Relaxed structures from a DFT study of interstitial C near the interface of SiO2 on the polar faces of 4H-SiC

They can include metastable forms and reference structures, such as a clean host or a free molecule. Learned potentials proposed many of the starting structures, and made any amorphous part.

A periodic cell (C92H8O63Si120, charge +2), relaxed in r2SCAN:
283
Lattice="11.0972 0 0 -0.4268 11.089 0 -0.8096 0.6209 25.9901" pbc="T T T"
C 4.062 4.641 0.504
C 4.931 1.64 0.649
C 3.172 7.63 0.627
C 7.96 1.045 0.737
C 0.972 5.306 0.727
C 6.159 6.868 0.701
C 8.277 9.031 0.704
C 10.85 0.117 0.762
C 1.885 2.388 0.759
C 10.012 3.056 0.785
C 7.033 3.894 0.779
C 9.184 6.07 0.816
C 0.183 8.293 0.803
C 5.304 9.82 0.785
C 2.317 10.564 0.756
Si 3.625 2.905 1.227
Si 2.755 5.858 1.163
Si 6.595 2.18 1.343
Si 5.739 5.135 1.288
Si 7.854 7.325 1.348
Si 4.878 8.089 1.328
Si 1.896 8.823 1.335
Si 7.034 10.326 1.265
Si 1.459 0.666 1.371
Si 0.604 3.584 1.377
Si 8.738 4.321 1.387
Si -0.225 6.59 1.431
Si 9.983 9.504 1.372
Si 4.033 11.048 1.355
Si 9.633 1.37 1.49
C 2.75 5.848 3.13
C 6.595 2.157 3.238
C 3.619 2.905 3.165
C 5.729 5.116 3.198
C 7.876 7.323 3.238
C 4.879 8.076 3.22
C 1.905 8.809 3.232
C 7.034 10.316 3.195
C 4.035 11.041 3.241
C 1.467 0.674 3.259
C 9.601 1.394 3.333
C 0.617 3.615 3.265
C 8.735 4.361 3.268
C -0.222 6.576 3.291
C 10 9.527 3.261
Si 3.184 1.184 3.845
Si 5.31 3.392 3.835
Si 2.338 4.13 3.815
Si 4.449 6.344 3.817
Si 1.496 7.077 3.845
Si 6.593 8.575 3.83
Si 6.171 0.435 3.854
Si 0.209 1.901 3.914
Si 8.298 2.638 3.886
Si 10.444 4.849 3.888
Si 7.438 5.599 3.85
Si 9.582 7.809 3.882
Si 3.606 9.312 3.855
Si 0.619 10.032 3.87
Si 8.727 10.758 3.893
C 5.312 3.387 5.748
C 2.337 4.13 5.742
C 4.455 6.346 5.735
C 6.593 8.569 5.742
C 6.17 0.427 5.759
C 3.183 1.178 5.757
C 0.2 1.904 5.8
C 8.297 2.639 5.78
C 10.441 4.855 5.78
C 7.443 5.6 5.756
C 1.489 7.079 5.753
C 9.585 7.813 5.775
C 3.607 9.31 5.759
C 0.622 10.036 5.773
C 8.726 10.766 5.786
Si 1.483 0.674 6.391
Si 9.581 1.407 6.388
Si 6.585 2.148 6.376
Si 3.61 2.897 6.373
Si 0.634 3.632 6.383
Si 8.727 4.367 6.373
Si 5.731 5.113 6.358
Si 2.76 5.85 6.37
Si -0.221 6.584 6.371
Si 7.869 7.331 6.36
Si 4.884 8.074 6.357
Si 1.907 8.805 6.377
Si 10.013 9.539 6.386
Si 7.015 10.286 6.383
Si 4.036 11.033 6.377
C 1.481 0.677 8.292
C 9.58 1.41 8.283
C 6.583 2.144 8.281
C 3.611 2.891 8.284
C 0.633 3.633 8.286
C 8.73 4.366 8.273
C 5.732 5.113 8.265
C 2.756 5.85 8.28
C -0.222 6.586 8.269
C 7.87 7.335 8.259
C 4.884 8.075 8.263
C 1.906 8.805 8.281
C 10.014 9.545 8.283
C 7.014 10.29 8.286
C 4.035 11.03 8.286
Si 7.873 0.924 8.908
Si 4.88 1.66 8.928
Si 1.911 2.404 8.914
Si 10.022 3.13 8.883
Si 7.01 3.869 8.861
Si 4.024 4.613 8.896
Si 1.054 5.355 8.905
Si 9.159 6.104 8.851
Si 6.158 6.846 8.868
Si 3.187 7.575 8.904
Si 0.199 8.309 8.893
Si 8.3 9.062 8.882
Si 5.307 9.795 8.908
Si 2.333 10.53 8.906
Si -0.658 11.274 8.897
C 9.154 6.105 10.748
C 7.879 0.929 10.828
C 1.913 2.41 10.832
C 10.027 3.125 10.801
C 7.008 3.866 10.758
C 4.016 4.612 10.815
C 1.052 5.351 10.828
C 6.157 6.849 10.775
C 3.19 7.577 10.821
C 0.194 8.302 10.799
C 8.301 9.073 10.79
C 5.308 9.797 10.824
C 2.33 10.531 10.804
C -0.657 11.278 10.797
C 4.879 1.66 10.874
Si 8.726 4.365 11.272
Si 5.73 5.111 11.323
Si 7.871 7.347 11.325
Si 1.481 0.677 11.408
Si 9.594 1.403 11.438
Si 6.599 2.154 11.44
Si 0.63 3.625 11.444
Si -0.24 6.576 11.393
Si 1.901 8.811 11.418
Si 10.021 9.551 11.393
Si 7.011 10.293 11.434
Si 3.603 2.905 11.5
Si 2.76 5.862 11.45
Si 4.889 8.082 11.454
Si 4.019 11.004 11.478
C 8.715 4.383 13.166
C 5.74 5.109 13.225
C 1.486 0.68 13.267
C -0.26 6.554 13.323
C 7.88 7.348 13.256
C 1.882 8.812 13.297
C 10.023 9.55 13.269
C 7.015 10.298 13.329
C 9.605 1.408 13.404
C 6.609 2.162 13.389
C 0.612 3.614 13.391
C 2.775 5.876 13.366
C 4.906 8.079 13.403
C 4.015 10.989 13.407
C 3.604 2.931 13.485
Si 7.44 5.627 13.489
Si 8.328 2.671 13.878
Si 10.391 4.832 13.851
Si 4.512 6.345 13.93
Si 1.447 7.108 13.921
Si 9.602 7.83 13.858
Si 0.625 10.052 13.899
Si 8.733 10.745 13.935
Si 6.15 0.414 13.983
Si 3.168 1.151 13.982
Si 0.247 1.857 13.999
Si 5.36 3.422 13.973
Si 6.622 8.58 13.973
Si 3.548 9.237 14.049
Si 2.28 4.206 14.056
C 8.997 3.547 15.437
H 1.264 7.173 15.366
O 4.812 6.177 15.538
O 9.498 7.915 15.481
O 0.671 10.213 15.541
O 6.07 0.455 15.592
O 2.96 1.029 15.608
O 5.647 3.694 15.573
O 6.975 8.57 15.592
O 8.739 10.506 15.565
O 0.437 1.653 15.654
O 1.962 4.506 15.656
O 3.327 8.949 15.657
C 9.887 4.357 15.81
Si 1.539 0.539 16.247
Si 8.47 9.003 16.155
Si 5.218 4.944 16.53
H -0.629 4.682 16.658
H 10.404 1.73 17.138
Si 2.421 5.136 17.101
O 2.482 6.749 17.088
Si 3.094 8.26 17.134
Si 6.24 0.755 17.167
O 7.478 1.792 17.307
O 3.893 4.527 17.344
O 4.904 1.468 17.748
O 6.277 5.331 17.668
O 8.759 8.944 17.709
O 4.563 8.197 17.781
O 1.225 11.503 17.84
O 6.111 10.407 17.86
O 10.018 1.528 17.999
O 2.091 9.109 18.072
O 1.504 4.586 18.309
Si 8.603 2.153 18.427
O 8.716 3.779 18.536
O 8.952 6.472 18.699
Si 5.593 9.08 18.652
Si 8.398 7.98 18.962
Si 1.478 10.324 18.965
O 6.785 8.068 19.055
Si 4.558 2.228 19.151
O 2.996 2.622 19.257
Si 5.882 5.061 19.272
O 5.496 3.501 19.386
Si 8.698 5.081 19.515
Si 1.883 3.713 19.658
H 4.812 5.945 19.724
O 0.059 10.014 19.651
O 8.128 1.448 19.795
O 4.855 9.58 19.977
O 0.521 3.014 20.18
O 7.222 5.252 20.155
O 2.508 10.676 20.178
O 4.963 1.181 20.298
O 9.06 8.579 20.286
O 9.801 4.874 20.661
Si 4.059 10.781 20.689
Si -1.003 9.694 20.834
O 2.436 4.671 20.864
Si 8.661 1.165 21.298
Si -0.509 3.604 21.306
O 9.245 10.986 21.306
O 9.527 2.475 21.72
O 1.049 6.707 21.75
O -0.221 9.037 22.086
O 7.349 0.937 22.229
Si 1.659 5.262 22.175
O 4.524 10.675 22.232
O 0.428 4.217 22.495
Si 0.199 7.643 22.766
Si 5.622 11.528 23.088
O 9.968 6.802 23.204
O 2.544 5.527 23.501
O 5.219 1.576 23.842
O 8.835 4.467 24.099
O 1.148 7.916 24.053
O 4.105 3.707 24.224
O 9.764 2.038 24.314
O 5.089 5.993 24.315
O 3.942 8.188 24.27
O 6.685 8.248 24.28
O 2.39 10.122 24.333
O 8.708 10.382 24.332
O 6.157 10.654 24.322
O -0.002 11.241 24.332
O 2.618 1.591 24.368
Si 9.591 5.884 24.474
Si 3.684 5.185 24.605
Si 4.07 2.213 24.753
Si 5.327 7.518 24.819
Si 2.447 8.566 24.765
Si 7.32 9.672 24.838
Si 1.499 11.324 24.9
Si 9.632 11.632 24.884
Si 8.798 3.128 25.044
O 7.447 2.144 25.329
O -0.092 5.668 25.288
O 8.551 6.771 25.359
H 0.994 3.021 25.653
H 6.257 4.504 25.674
H -0.648 8.867 25.698
H 4.462 10.451 25.682

A periodic cell (C92H8O63Si120, charge +2), relaxed in r2SCAN:
283
Lattice="11.0972 0 0 -0.4268 11.089 0 -0.8096 0.6209 25.9901" pbc="T T T"
C 4.057 4.631 0.508
C 4.924 1.63 0.639
C 3.165 7.619 0.625
C 7.951 1.035 0.73
C 1.878 2.377 0.749
C 0.964 5.295 0.718
C 6.152 6.859 0.698
C 8.269 9.022 0.696
C 2.309 10.553 0.745
C 10.842 0.107 0.751
C 10.004 3.045 0.775
C 7.023 3.884 0.774
C 9.176 6.061 0.803
C 0.174 8.283 0.795
C 5.295 9.809 0.774
Si 3.617 2.893 1.221
Si 2.745 5.848 1.159
Si 6.586 2.169 1.337
Si 5.732 5.126 1.289
Si 7.847 7.316 1.341
Si 4.869 8.079 1.323
Si 1.887 8.812 1.328
Si 7.024 10.315 1.256
Si 4.023 11.037 1.346
Si 1.45 0.655 1.362
Si 0.595 3.573 1.369
Si 8.729 4.311 1.376
Si -0.234 6.579 1.422
Si 9.975 9.495 1.364
Si 9.624 1.359 1.482
C 2.735 5.837 3.122
C 6.579 2.145 3.23
C 3.604 2.892 3.157
C 5.715 5.106 3.194
C 7.863 7.312 3.23
C 4.864 8.065 3.213
C 1.889 8.799 3.224
C 7.019 10.304 3.186
C 4.019 11.029 3.232
C 1.453 0.662 3.25
C 9.587 1.382 3.323
C 0.603 3.603 3.255
C 8.722 4.35 3.257
C -0.237 6.565 3.282
C 9.986 9.515 3.253
Si 6.155 0.422 3.845
Si 3.168 1.172 3.839
Si 5.293 3.38 3.828
Si 2.323 4.12 3.806
Si 7.424 5.588 3.843
Si 4.432 6.334 3.811
Si 1.48 7.066 3.838
Si 6.577 8.563 3.823
Si 3.59 9.299 3.848
Si 0.195 1.89 3.905
Si 8.283 2.627 3.876
Si 10.43 4.838 3.878
Si 9.567 7.798 3.876
Si 0.604 10.021 3.865
Si 8.711 10.745 3.884
C 6.148 0.411 5.748
C 5.29 3.374 5.74
C 2.318 4.12 5.73
C 7.422 5.588 5.746
C 4.432 6.335 5.726
C 1.469 7.067 5.746
C 6.571 8.556 5.734
C 3.161 1.165 5.752
C 0.18 1.893 5.791
C 8.277 2.626 5.767
C 10.421 4.844 5.769
C 9.565 7.801 5.77
C 3.585 9.295 5.752
C 0.601 10.024 5.77
C 8.704 10.75 5.775
Si 5.708 5.103 6.345
Si 1.459 0.662 6.388
Si 9.559 1.392 6.373
Si 6.564 2.132 6.36
Si 3.586 2.886 6.364
Si 0.615 3.623 6.371
Si 8.708 4.355 6.361
Si 2.738 5.839 6.366
Si -0.24 6.572 6.366
Si 7.847 7.319 6.353
Si 4.862 8.06 6.353
Si 1.885 8.792 6.375
Si 9.99 9.527 6.384
Si 6.993 10.27 6.375
Si 4.013 11.017 6.367
C 5.703 5.103 8.248
C 7.841 7.322 8.247
C 1.45 0.666 8.293
C 9.552 1.392 8.262
C 6.554 2.125 8.261
C 3.578 2.881 8.277
C 0.611 3.626 8.27
C 8.707 4.352 8.255
C 2.729 5.839 8.279
C -0.243 6.575 8.262
C 4.857 8.058 8.262
C 1.879 8.791 8.28
C 9.986 9.532 8.282
C 6.987 10.272 8.278
C 4.003 11.01 8.276
Si 6.979 3.856 8.828
Si 9.136 6.098 8.838
Si 7.849 0.907 8.888
Si 4.845 1.641 8.898
Si 1.872 2.396 8.908
Si 10.006 3.107 8.857
Si 3.999 4.605 8.888
Si 1.027 5.343 8.912
Si 6.135 6.83 8.866
Si 3.159 7.562 8.907
Si 0.17 8.297 8.896
Si 8.272 9.044 8.884
Si 5.28 9.779 8.902
Si 2.3 10.516 8.905
Si -0.693 11.263 8.898
C 10.012 3.096 10.747
C 6.972 3.844 10.708
C 9.129 6.095 10.718
C 7.847 0.908 10.813
C 4.828 1.637 10.833
C 1.855 2.406 10.841
C 3.995 4.604 10.815
C 1.025 5.341 10.846
C 6.132 6.83 10.78
C 3.16 7.563 10.83
C 0.159 8.293 10.8
C 8.266 9.048 10.79
C 5.275 9.78 10.82
C 2.286 10.518 10.809
C -0.705 11.273 10.805
Si 8.714 4.338 11.187
Si 5.725 5.091 11.316
Si 1.43 0.667 11.415
Si 9.55 1.415 11.447
Si 6.553 2.132 11.357
Si 3.552 2.888 11.429
Si -0.28 6.566 11.406
Si 7.851 7.315 11.351
Si 1.861 8.793 11.427
Si 9.981 9.543 11.394
Si 6.983 10.269 11.429
Si 0.564 3.628 11.477
Si 2.736 5.849 11.472
Si 4.864 8.061 11.456
Si 3.979 10.983 11.463
C 8.704 4.319 12.971
C 5.761 5.072 13.247
C 1.422 0.682 13.278
C 6.525 2.119 13.3
C -0.312 6.551 13.321
C 7.86 7.309 13.264
C 1.841 8.793 13.312
C 9.976 9.567 13.27
C 6.981 10.278 13.325
C 2.769 5.861 13.414
C 4.89 8.056 13.404
C 3.971 10.965 13.399
C 9.517 1.45 13.466
C 3.517 2.906 13.469
C 0.511 3.64 13.467
Si 5.265 3.364 13.649
Si 7.536 5.537 13.637
Si 8.189 2.762 13.842
Si 10.189 4.864 13.925
Si 1.395 7.084 13.945
Si 9.57 7.839 13.854
Si 0.579 10.044 13.902
Si 8.684 10.767 13.949
Si 6.107 0.385 13.956
Si 3.113 1.114 13.971
Si 0.176 1.874 14.038
Si 4.545 6.32 13.955
Si 6.616 8.548 13.978
Si 3.52 9.208 14.04
Si 2.207 4.201 14.072
C 7.81 3.977 15.369
H 1.231 7.14 15.399
C 8.803 4.956 15.483
O 5.099 6.206 15.526
O 9.501 7.953 15.481
O 0.644 10.201 15.545
O 6.087 0.493 15.566
O 2.935 1.024 15.599
O 6.97 8.569 15.602
O 8.703 10.526 15.579
O 0.407 1.644 15.688
O 1.986 4.429 15.684
O 3.344 8.944 15.658
O 6.569 3.97 15.927
Si 1.517 0.524 16.249
Si 8.464 9.02 16.158
H 8.8 5.664 16.31
Si 5.518 5.115 16.65
O 4.141 4.374 17.036
Si 2.637 5.05 17.041
O 2.724 6.666 17.014
Si 6.323 0.757 17.139
Si 3.168 8.233 17.128
H -0.59 1.852 17.216
O 7.61 1.725 17.261
O 5.032 1.544 17.727
O 8.771 8.951 17.712
O 4.635 8.227 17.777
O 1.265 11.457 17.832
O 6.153 10.416 17.851
O 6.212 5.66 17.966
O 10.124 1.642 18.078
O 2.129 9.032 18.081
O 1.821 4.592 18.341
Si 8.653 2.174 18.423
O 8.634 3.809 18.508
O 8.946 6.468 18.688
Si 5.649 9.1 18.666
Si 8.437 7.988 18.971
Si 1.54 10.287 18.955
O 6.835 8.111 19.119
Si 4.692 2.249 19.155
O 3.129 2.594 19.31
O 5.569 3.57 19.399
Si 5.926 5.138 19.524
Si 8.741 5.08 19.521
Si 2.039 3.709 19.699
O 0.134 9.994 19.674
O 8.156 1.465 19.785
O 4.908 9.578 19.992
H 4.861 5.922 20.139
O 2.587 10.699 20.135
O 0.656 3.019 20.164
O 5.107 1.171 20.266
O 7.329 5.257 20.309
O 9.144 8.549 20.284
O 9.918 4.844 20.579
Si 4.127 10.8 20.676
Si -0.949 9.685 20.839
O 2.541 4.665 20.927
Si 8.707 1.166 21.281
Si -0.414 3.584 21.264
O 9.27 10.969 21.277
O 9.616 2.458 21.672
O 1.071 6.697 21.75
O -0.193 9.034 22.108
O 7.401 0.958 22.233
Si 1.698 5.264 22.194
O 4.556 10.711 22.227
O 0.476 4.203 22.483
Si 0.209 7.624 22.768
Si 5.66 11.556 23.085
O 9.972 6.78 23.186
O 2.543 5.553 23.535
O 5.246 1.604 23.831
O 8.827 4.455 24.088
O 1.14 7.89 24.067
O 4.08 3.702 24.215
O 2.635 1.565 24.349
O 9.747 2.025 24.296
O 5.095 5.981 24.32
O 3.936 8.172 24.267
O 6.674 8.248 24.273
O 2.377 10.099 24.322
O 8.715 10.363 24.325
O 6.172 10.665 24.316
O -0.003 11.246 24.319
Si 9.584 5.872 24.462
Si 3.687 5.181 24.621
Si 4.075 2.206 24.742
Si 5.323 7.51 24.818
Si 2.441 8.548 24.765
Si 7.32 9.666 24.832
Si 1.498 11.31 24.888
Si 9.628 11.623 24.874
Si 8.789 3.118 25.034
O 7.439 2.136 25.323
O -0.103 5.653 25.281
O 8.544 6.763 25.344
H 0.987 3.01 25.643
H 6.245 4.495 25.669
H -0.657 8.857 25.689
H 4.451 10.437 25.671

A periodic cell (C92H8O63Si120, charge +2), relaxed in r2SCAN:
283
Lattice="11.0972 0 0 -0.4268 11.089 0 -0.8096 0.6209 25.9901" pbc="T T T"
C 4.073 4.631 0.497
C 4.962 1.627 0.626
C 3.182 7.62 0.628
C 7.975 1.038 0.74
C 0.98 5.298 0.726
C 6.169 6.858 0.695
C 8.283 9.033 0.681
C 2.336 10.559 0.747
C 10.867 0.113 0.752
C 1.901 2.378 0.751
C 10.025 3.049 0.781
C 7.046 3.888 0.779
C 9.19 6.066 0.818
C 0.194 8.286 0.8
C 5.324 9.81 0.765
Si 3.645 2.89 1.213
Si 2.764 5.847 1.163
Si 6.612 2.173 1.347
Si 5.749 5.126 1.287
Si 7.862 7.324 1.341
Si 4.891 8.08 1.323
Si 1.908 8.816 1.333
Si 7.048 10.319 1.265
Si 4.053 11.039 1.343
Si 1.474 0.658 1.367
Si 0.618 3.574 1.376
Si 8.749 4.315 1.39
Si -0.216 6.583 1.432
Si 9.992 9.5 1.362
Si 9.649 1.362 1.49
C 2.759 5.836 3.128
C 6.605 2.147 3.24
C 3.632 2.891 3.156
C 5.738 5.106 3.196
C 7.883 7.316 3.233
C 4.888 8.067 3.216
C 1.913 8.8 3.229
C 7.043 10.306 3.194
C 4.048 11.03 3.232
C 1.478 0.663 3.255
C 9.611 1.384 3.332
C 0.627 3.603 3.263
C 8.745 4.351 3.269
C -0.215 6.566 3.291
C 10.006 9.517 3.254
Si 3.195 1.172 3.842
Si 5.319 3.381 3.837
Si 2.348 4.117 3.814
Si 4.458 6.334 3.818
Si 1.503 7.066 3.846
Si 6.601 8.565 3.833
Si 6.18 0.425 3.856
Si 0.219 1.89 3.915
Si 8.308 2.627 3.89
Si 10.453 4.838 3.891
Si 7.447 5.59 3.851
Si 9.589 7.8 3.882
Si 3.615 9.302 3.853
Si 0.626 10.021 3.868
Si 8.735 10.748 3.894
C 2.344 4.114 5.742
C 4.461 6.333 5.736
C 6.599 8.556 5.745
C 6.177 0.414 5.761
C 3.19 1.164 5.756
C 0.205 1.89 5.801
C 8.303 2.627 5.784
C 5.319 3.374 5.75
C 10.446 4.841 5.783
C 7.449 5.588 5.758
C 1.494 7.065 5.755
C 9.589 7.8 5.776
C 3.613 9.297 5.758
C 0.626 10.022 5.772
C 8.731 10.754 5.788
Si 1.488 0.66 6.392
Si 9.586 1.395 6.395
Si 6.591 2.136 6.383
Si 3.617 2.882 6.377
Si 0.638 3.618 6.389
Si 8.732 4.354 6.382
Si 5.738 5.099 6.365
Si 2.765 5.835 6.373
Si -0.218 6.57 6.377
Si 7.875 7.317 6.368
Si 4.889 8.06 6.361
Si 1.911 8.791 6.379
Si 10.016 9.526 6.39
Si 7.021 10.272 6.389
Si 4.042 11.02 6.381
C 1.483 0.66 8.292
C 9.581 1.396 8.291
C 6.587 2.13 8.289
C 3.615 2.874 8.288
C 0.633 3.616 8.292
C 8.731 4.35 8.28
C 5.736 5.095 8.274
C 2.758 5.833 8.283
C -0.224 6.569 8.275
C 7.873 7.317 8.269
C 4.887 8.058 8.267
C 1.907 8.789 8.282
C 10.014 9.528 8.286
C 7.016 10.274 8.292
C 4.038 11.016 8.292
Si 7.874 0.909 8.919
Si 4.886 1.645 8.938
Si 1.913 2.387 8.917
Si 10.02 3.116 8.898
Si 7.016 3.853 8.882
Si 4.028 4.596 8.902
Si 1.053 5.34 8.912
Si 9.159 6.082 8.873
Si 6.16 6.828 8.879
Si 3.188 7.558 8.905
Si 0.198 8.292 8.899
Si 8.3 9.044 8.892
Si 5.309 9.778 8.914
Si 2.334 10.515 8.908
Si -0.657 11.257 8.901
C 7.875 0.909 10.839
C 1.912 2.39 10.832
C 10.022 3.107 10.817
C 7.012 3.847 10.782
C 4.018 4.594 10.821
C 1.049 5.335 10.83
C 9.148 6.076 10.773
C 6.155 6.829 10.787
C 3.188 7.559 10.821
C 0.19 8.281 10.8
C 8.295 9.052 10.802
C 5.305 9.778 10.832
C 2.328 10.514 10.809
C -0.661 11.257 10.801
C 4.885 1.643 10.887
Si 8.725 4.339 11.339
Si 5.731 5.09 11.342
Si 7.869 7.322 11.347
Si 1.476 0.659 11.402
Si 9.587 1.384 11.446
Si 0.628 3.61 11.449
Si 2.756 5.842 11.449
Si -0.247 6.555 11.417
Si 1.896 8.79 11.413
Si 10.017 9.528 11.396
Si 7.006 10.275 11.447
Si 6.608 2.138 11.479
Si 3.603 2.885 11.5
Si 4.886 8.061 11.458
Si 4.019 10.989 11.483
C 8.705 4.338 13.243
C 5.737 5.09 13.246
C 1.476 0.658 13.281
C -0.272 6.53 13.328
C 7.87 7.322 13.279
C 1.876 8.791 13.292
C 10.013 9.522 13.276
C 7.002 10.28 13.349
C 9.599 1.376 13.396
C 6.625 2.141 13.431
C 0.609 3.602 13.375
C 2.766 5.857 13.361
C 4.896 8.058 13.411
C 4.006 10.97 13.417
C 3.601 2.909 13.487
Si 7.445 5.59 13.53
Si 0.223 1.857 13.914
Si 4.498 6.321 13.932
Si 1.428 7.082 13.911
Si 9.597 7.798 13.878
Si 0.613 10.017 13.884
Si 8.727 10.723 13.933
Si 6.138 0.408 14.004
Si 3.16 1.136 13.97
Si 8.364 2.659 14.024
Si 5.362 3.397 13.986
Si 2.27 4.184 14.038
Si 10.366 4.815 13.958
Si 6.612 8.557 13.982
Si 3.538 9.217 14.043
H 1.263 7.163 15.355
O 4.766 6.163 15.55
O 9.483 7.914 15.506
O 0.659 10.162 15.541
O 6.015 0.458 15.622
O 2.914 1.019 15.605
O 5.596 3.676 15.596
O 1.949 4.479 15.64
O 6.951 8.567 15.607
O 8.736 10.498 15.574
O 0.402 1.589 15.691
C 9.163 3.153 15.748
C 9.973 4.236 15.701
O 3.304 8.953 15.66
Si 8.446 8.996 16.164
Si 1.565 0.439 16.269
H -0.422 1.781 16.301
Si 5.161 4.928 16.54
H -0.494 4.413 16.568
O 9.4 2.243 16.831
Si 2.364 5.128 17.083
O 2.417 6.742 17.082
Si 3.058 8.235 17.117
Si 5.982 0.747 17.203
O 3.83 4.518 17.357
O 7.032 1.916 17.545
O 4.586 1.388 17.73
O 6.196 5.315 17.703
O 8.687 8.982 17.732
O 4.521 8.136 17.771
O 5.934 10.426 17.905
O 1.126 11.472 17.861
O 2.087 9.119 18.067
Si 8.415 2.337 18.214
O 1.439 4.595 18.292
O 8.587 3.881 18.594
Si 5.476 9.066 18.672
O 8.834 6.539 18.776
Si 8.307 8.052 19.005
Si 1.426 10.283 18.984
Si 4.39 2.202 19.138
O 6.702 8.125 19.106
O 2.833 2.583 19.292
Si 5.744 5.036 19.287
O 5.344 3.471 19.377
O 8.627 1.368 19.488
Si 1.767 3.733 19.648
Si 8.557 5.165 19.589
O -0.004 9.941 19.62
H 4.666 5.917 19.721
O 4.678 9.514 19.978
O 0.358 3.089 20.126
O 4.877 1.146 20.25
O 7.063 5.257 20.201
O 2.397 10.677 20.226
O 8.952 8.654 20.338
O 9.67 4.959 20.726
Si 3.966 10.762 20.694
O 2.361 4.648 20.861
Si 10.075 9.688 20.859
Si 8.722 1.173 21.132
Si -0.624 3.671 21.303
O 9.326 11.035 21.343
O 9.399 2.537 21.679
O 1.035 6.696 21.762
O 7.306 0.913 21.918
O -0.224 9.02 22.086
Si 1.617 5.242 22.188
O 4.499 10.682 22.212
O 0.358 4.22 22.485
Si 0.191 7.632 22.781
Si 5.663 11.553 22.96
O 9.954 6.803 23.213
O 2.522 5.474 23.503
O 5.291 1.612 23.75
O 8.834 4.459 24.096
O 1.147 7.899 24.061
O 4.143 3.703 24.215
O 6.27 10.707 24.179
O 2.692 1.562 24.338
O 9.75 2.026 24.291
O 5.084 5.995 24.299
O 3.94 8.179 24.265
O 6.671 8.269 24.272
O 2.386 10.101 24.321
O 8.771 10.346 24.334
O 0.031 11.284 24.315
Si 9.582 5.877 24.48
Si 3.69 5.171 24.599
Si 4.141 2.198 24.714
Si 5.328 7.515 24.815
Si 2.448 8.554 24.768
Si 7.343 9.685 24.805
Si 1.529 11.325 24.89
Si 9.657 11.63 24.873
Si 8.801 3.119 25.041
O 7.447 2.145 25.332
O -0.097 5.666 25.287
O 8.536 6.759 25.358
H 1.005 3.01 25.645
H 6.268 4.496 25.674
H -0.638 8.857 25.695
H 4.488 10.439 25.66
